Relaxed surfaces of MnSn2 (I4/mcm)

Miller indices refer to the conventional cell with roughly a = 6.6 Å, c = 5.4 Å. A slab's termination, or an adsorbate's site, needn't be the most stable one. Unless it was free, the lattice is the bulk crystal's, which may come from another functional.

A (001) slab (8 Mn and 16 Sn atoms, net moment 0.6 μB), relaxed in RPBE with the first 13 atoms held:
24
Lattice="6.7736 0 0 0 6.7736 0 0 0 25.4256" pbc="T T F"
Mn 0 0 6.251
Sn 2.264 1.195 7.263
Sn 5.578 2.264 7.263
Sn 1.195 4.509 7.263
Sn 4.509 5.578 7.263
Mn 3.387 3.387 8.599
Mn 0 0 8.833
Sn 4.532 1.145 10.046
Sn 1.145 2.241 10.046
Sn 5.628 4.532 10.046
Sn 2.241 5.628 10.046
Mn 0 0 11.463
Mn 3.387 3.387 11.463
Sn 2.305 1.1 12.882
Sn 5.674 2.305 12.882
Sn 1.1 4.468 12.882
Sn 4.468 5.674 12.882
Mn 0 0 14.127
Mn 3.387 3.387 14.203
Sn 1.629 1.484 15.923
Sn 5.29 1.629 15.923
Sn 1.484 5.145 15.923
Sn 5.145 5.29 15.923
Mn 3.387 3.387 16.747

A (001) slab with O added as an adsorbate (8 Mn, 1 O and 16 Sn atoms, net moment 4.5 μB), relaxed in RPBE with the first 13 atoms held:
25
Lattice="6.7736 0 0 0 6.7736 0 0 0 25.4256" pbc="T T F"
Mn 3.387 3.387 6.201
Sn 1.643 1.475 7.035
Sn 5.299 1.643 7.035
Sn 1.475 5.13 7.035
Sn 5.13 5.299 7.035
Mn 3.387 3.387 8.75
Mn 0 0 8.815
Sn 2.289 1.098 10.094
Sn 5.676 2.289 10.094
Sn 1.098 4.485 10.094
Sn 4.485 5.676 10.094
Mn 0 0 11.463
Mn 3.387 3.387 11.463
Sn 4.496 1.14 12.884
Sn 1.141 2.276 12.887
Sn 5.634 4.494 12.886
Sn 2.277 5.633 12.887
Mn -0.001 6.772 14.031
Mn 3.386 3.385 14.446
Sn 2.033 1.296 15.782
Sn 5.479 2.033 15.78
Sn 1.29 4.733 15.777
Sn 4.736 5.48 15.779
Mn 0 6.772 16.812
O 6.772 6.766 18.401

A (001) slab (8 Mn and 16 Sn atoms, net moment 0.9 μB), relaxed in RPBE with the first 13 atoms held:
24
Lattice="6.7736 0 0 0 6.7736 0 0 0 25.4256" pbc="T T F"
Mn 3.387 3.387 6.201
Sn 1.643 1.475 7.035
Sn 5.299 1.643 7.035
Sn 1.475 5.13 7.035
Sn 5.13 5.299 7.035
Mn 3.387 3.387 8.75
Mn 0 0 8.815
Sn 2.289 1.098 10.094
Sn 5.676 2.289 10.094
Sn 1.098 4.485 10.094
Sn 4.485 5.676 10.094
Mn 0 0 11.463
Mn 3.387 3.387 11.463
Sn 4.487 1.153 12.888
Sn 1.153 2.286 12.888
Sn 5.62 4.488 12.888
Sn 2.285 5.62 12.888
Mn 0 0 14.138
Mn 3.387 3.386 14.396
Sn 1.809 1.719 15.935
Sn 5.053 1.807 15.935
Sn 1.72 4.962 15.936
Sn 4.964 5.051 15.936
Mn 0 6.772 16.799
